Relaxed structures: Fm-3m BaF2(111) on P4/nmm SnO(001)

5 cells of BaF2(111) on 6 of SnO(001), with [1-21] along [100]; the film is strained by +4.7% and +0.7% in the plane and −2.1% along its normal. The learned potential PET-MAD placed the film on the substrate, for up to three pairs of terminations. DFT then relaxed up to 6 Å on each side of the interface, with the rest of the substrate held and the rest of the film rigid, and the same atoms of each slab alone.

The interface (30 Ba, 60 F, 60 O and 60 Sn atoms), relaxed in r2SCAN+rVV10:
210
Lattice="-7.5945 0 0 -3.7972 -11.3917 0 0 0 57.6" pbc="T T F"
Sn -7.599 -9.49 7.065
Sn -3.802 -9.49 7.065
Sn -7.599 -5.693 7.065
Sn -3.802 -5.693 7.065
Sn -7.599 -1.896 7.065
Sn -3.802 -1.896 7.065
O -7.6 -11.388 8.227
O -3.803 -11.388 8.227
O -9.499 -9.49 8.227
O -5.702 -9.49 8.227
O -7.6 -7.591 8.227
O -3.803 -7.591 8.227
O -5.702 -5.692 8.227
O -1.905 -5.692 8.227
O -7.6 -3.794 8.227
O -3.803 -3.794 8.227
O -5.702 -1.895 8.227
O -1.905 -1.895 8.227
Sn -9.497 -11.388 9.379
Sn -5.7 -11.388 9.379
Sn -9.497 -7.591 9.379
Sn -5.7 -7.591 9.379
Sn -5.7 -3.794 9.379
Sn -1.903 -3.794 9.379
Sn -7.594 -9.493 11.97
Sn -3.797 -9.493 11.97
Sn -7.594 -5.696 11.97
Sn -3.797 -5.696 11.97
Sn -7.594 -1.899 11.97
Sn -3.797 -1.899 11.97
O -9.493 -9.493 13.122
O -5.696 -9.493 13.122
O -7.594 -7.594 13.122
O -3.797 -7.594 13.122
O -5.696 -5.696 13.122
O -1.899 -5.696 13.122
O -7.594 -3.797 13.122
O -3.797 -3.797 13.122
O -5.696 -1.899 13.122
O -1.899 -1.899 13.122
O -3.797 0 13.122
O 0 0 13.122
Sn -9.493 -7.594 14.274
Sn -5.696 -7.594 14.274
Sn -5.696 -3.797 14.274
Sn -1.899 -3.797 14.274
Sn -5.696 0 14.274
Sn -1.899 0 14.274
Sn -7.594 -9.493 16.741
Sn -3.797 -9.493 16.741
Sn -7.594 -5.696 16.741
Sn -3.797 -5.696 16.741
Sn -7.594 -1.899 16.741
Sn -3.797 -1.899 16.741
O -9.493 -9.493 17.893
O -5.696 -9.493 17.893
O -7.594 -7.594 17.893
O -3.797 -7.594 17.893
O -5.696 -5.696 17.893
O -1.899 -5.696 17.893
O -7.594 -3.797 17.893
O -3.797 -3.797 17.893
O -5.696 -1.899 17.893
O -1.899 -1.899 17.893
O -3.797 0 17.893
O 0 0 17.893
Sn -9.493 -7.594 19.044
Sn -5.696 -7.594 19.044
Sn -5.696 -3.797 19.044
Sn -1.899 -3.797 19.044
Sn -5.696 0 19.044
Sn -1.899 0 19.044
Sn -7.594 -9.493 21.512
Sn -3.797 -9.493 21.512
Sn -7.594 -5.696 21.512
Sn -3.797 -5.696 21.512
Sn -7.594 -1.899 21.512
Sn -3.797 -1.899 21.512
O -9.493 -9.493 22.664
O -5.696 -9.493 22.664
O -7.594 -7.594 22.664
O -3.797 -7.594 22.664
O -5.696 -5.696 22.664
O -1.899 -5.696 22.664
O -7.594 -3.797 22.664
O -3.797 -3.797 22.664
O -5.696 -1.899 22.664
O -1.899 -1.899 22.664
O -3.797 0 22.664
O 0 0 22.664
Sn -9.493 -7.594 23.815
Sn -5.696 -7.594 23.815
Sn -5.696 -3.797 23.815
Sn -1.899 -3.797 23.815
Sn -5.696 0 23.815
Sn -1.899 0 23.815
Sn -7.594 -9.502 26.356
Sn -3.785 -9.494 26.391
Sn -7.594 -5.697 26.355
Sn -3.785 -5.704 26.39
Sn -7.589 -1.894 26.379
Sn -3.791 -1.911 26.38
O -9.479 -9.495 27.529
O -5.696 -9.5 27.525
O -7.588 -7.599 27.488
O -9.48 -5.703 27.528
O -5.696 -5.699 27.525
O -7.588 -3.798 27.511
O -5.69 -1.899 27.536
O -1.892 -1.907 27.537
O -3.791 -0.008 27.514
O -11.388 -11.39 27.555
O -3.794 -7.598 27.568
O -3.793 -3.808 27.555
Sn -5.698 -11.388 28.679
Sn -9.457 -7.599 28.693
Sn -5.71 -7.599 28.667
Sn -5.699 -3.81 28.677
Sn -1.874 -3.8 28.691
Sn -5.673 -0.007 28.692
F -7.572 -9.876 31.615
F -3.786 -7.617 31.64
F -7.572 -5.355 31.615
F -3.783 -3.03 31.628
F -7.58 -0.812 31.627
Ba -10.106 -9.895 32.373
Ba -6.322 -7.616 32.398
Ba -2.511 -5.337 32.372
Ba -6.318 -3.062 32.389
Ba -2.521 -0.778 32.388
F -5.058 -9.902 33.232
F -8.87 -7.616 33.239
F -5.058 -5.331 33.233
F -1.271 -3.07 33.237
F -5.068 -0.77 33.237
F -10.092 -9.894 34.99
F -6.297 -7.616 35.016
F -2.497 -5.337 34.99
F -6.296 -3.059 35.007
F -2.499 -0.78 35.007
Ba -5.046 -9.895 35.848
Ba -8.847 -7.616 35.85
Ba -5.046 -5.336 35.848
Ba -1.252 -3.06 35.85
Ba -5.049 -0.779 35.85
F -7.597 -9.894 36.694
F -3.799 -7.616 36.694
F -7.597 -5.338 36.694
F -3.799 -3.059 36.694
F -7.597 -0.781 36.694
F -5.034 -9.892 38.496
F -8.831 -7.614 38.496
F -5.034 -5.335 38.496
F -1.236 -3.057 38.496
F -5.034 -0.779 38.496
Ba -7.58 -9.893 39.335
Ba -3.783 -7.615 39.335
Ba -7.58 -5.336 39.335
Ba -3.783 -3.058 39.335
Ba -7.58 -0.78 39.335
F -10.128 -9.894 40.172
F -6.331 -7.616 40.172
F -2.534 -5.338 40.172
F -6.331 -3.059 40.172
F -2.534 -0.781 40.172
F -7.565 -9.892 41.974
F -3.768 -7.614 41.974
F -7.565 -5.335 41.974
F -3.768 -3.057 41.974
F -7.565 -0.779 41.974
Ba -10.112 -9.893 42.812
Ba -6.315 -7.615 42.812
Ba -2.518 -5.336 42.812
Ba -6.315 -3.058 42.812
Ba -2.518 -0.78 42.812
F -5.065 -9.894 43.649
F -8.862 -7.616 43.649
F -5.065 -5.338 43.649
F -1.268 -3.059 43.649
F -5.065 -0.781 43.649
F -10.096 -9.892 45.451
F -6.299 -7.614 45.451
F -2.502 -5.335 45.451
F -6.299 -3.057 45.451
F -2.502 -0.779 45.451
Ba -5.056 -9.893 46.302
Ba -8.853 -7.615 46.302
Ba -5.056 -5.336 46.302
Ba -1.259 -3.058 46.302
Ba -5.056 -0.78 46.302
F -7.597 -9.891 47.159
F -3.8 -7.613 47.159
F -7.597 -5.335 47.159
F -3.8 -3.056 47.159
F -7.597 -0.778 47.159
F -5.041 -9.893 48.92
F -8.838 -7.615 48.92
F -5.041 -5.336 48.92
F -1.244 -3.058 48.92
F -5.041 -0.78 48.92
Ba -7.586 -9.896 49.769
Ba -3.789 -7.618 49.769
Ba -7.586 -5.339 49.769
Ba -3.789 -3.061 49.769
Ba -7.586 -0.783 49.769
F -10.12 -9.891 50.513
F -6.323 -7.613 50.513
F -2.526 -5.334 50.513
F -6.323 -3.056 50.513
F -2.526 -0.778 50.513

The strained slab of Fm-3m BaF2(111) alone (30 Ba and 60 F atoms), relaxed in r2SCAN+rVV10:
90
Lattice="-7.5945 0 0 -3.7972 -11.3917 0 0 0 32" pbc="T T F"
F -7.567 -9.898 6.559
F -3.768 -7.621 6.566
F -7.564 -5.341 6.562
F -3.773 -3.063 6.563
F -7.567 -0.784 6.565
Ba -10.108 -9.897 7.304
Ba -6.31 -7.619 7.306
Ba -2.514 -5.339 7.306
Ba -6.31 -3.061 7.305
Ba -2.514 -0.784 7.303
F -5.054 -9.897 8.151
F -8.849 -7.62 8.153
F -5.053 -5.339 8.15
F -1.256 -3.065 8.154
F -5.054 -0.784 8.153
F -10.094 -9.893 9.917
F -6.292 -7.614 9.916
F -2.495 -5.336 9.916
F -6.293 -3.057 9.914
F -2.497 -0.782 9.915
Ba -5.041 -9.896 10.773
Ba -8.841 -7.616 10.773
Ba -5.045 -5.338 10.774
Ba -1.247 -3.058 10.773
Ba -5.044 -0.78 10.774
F -7.592 -9.893 11.623
F -3.795 -7.615 11.623
F -7.592 -5.337 11.623
F -3.795 -3.058 11.623
F -7.592 -0.78 11.623
F -5.029 -9.891 13.425
F -8.826 -7.613 13.425
F -5.029 -5.335 13.425
F -1.232 -3.056 13.425
F -5.029 -0.778 13.425
Ba -7.576 -9.892 14.263
Ba -3.779 -7.614 14.263
Ba -7.576 -5.335 14.263
Ba -3.779 -3.057 14.263
Ba -7.576 -0.779 14.263
F -10.124 -9.893 15.1
F -6.326 -7.615 15.1
F -2.529 -5.337 15.1
F -6.326 -3.058 15.1
F -2.529 -0.78 15.1
F -7.561 -9.891 16.902
F -3.763 -7.613 16.902
F -7.561 -5.335 16.902
F -3.763 -3.056 16.902
F -7.561 -0.778 16.902
Ba -10.108 -9.892 17.74
Ba -6.31 -7.614 17.74
Ba -2.513 -5.335 17.74
Ba -6.31 -3.057 17.74
Ba -2.513 -0.779 17.74
F -5.061 -9.893 18.577
F -8.858 -7.615 18.577
F -5.061 -5.337 18.577
F -1.263 -3.058 18.577
F -5.061 -0.78 18.577
F -10.092 -9.891 20.379
F -6.295 -7.613 20.379
F -2.498 -5.335 20.379
F -6.295 -3.056 20.379
F -2.498 -0.778 20.379
Ba -5.052 -9.892 21.23
Ba -8.849 -7.614 21.23
Ba -5.052 -5.336 21.23
Ba -1.255 -3.057 21.23
Ba -5.052 -0.779 21.23
F -7.593 -9.891 22.087
F -3.796 -7.612 22.087
F -7.593 -5.334 22.087
F -3.796 -3.056 22.087
F -7.593 -0.777 22.087
F -5.037 -9.893 23.849
F -8.834 -7.614 23.849
F -5.037 -5.336 23.849
F -1.239 -3.057 23.849
F -5.037 -0.779 23.849
Ba -7.582 -9.895 24.697
Ba -3.784 -7.617 24.697
Ba -7.582 -5.339 24.697
Ba -3.784 -3.06 24.697
Ba -7.582 -0.782 24.697
F -10.116 -9.89 25.441
F -6.319 -7.612 25.441
F -2.521 -5.334 25.441
F -6.319 -3.055 25.441
F -2.521 -0.777 25.441
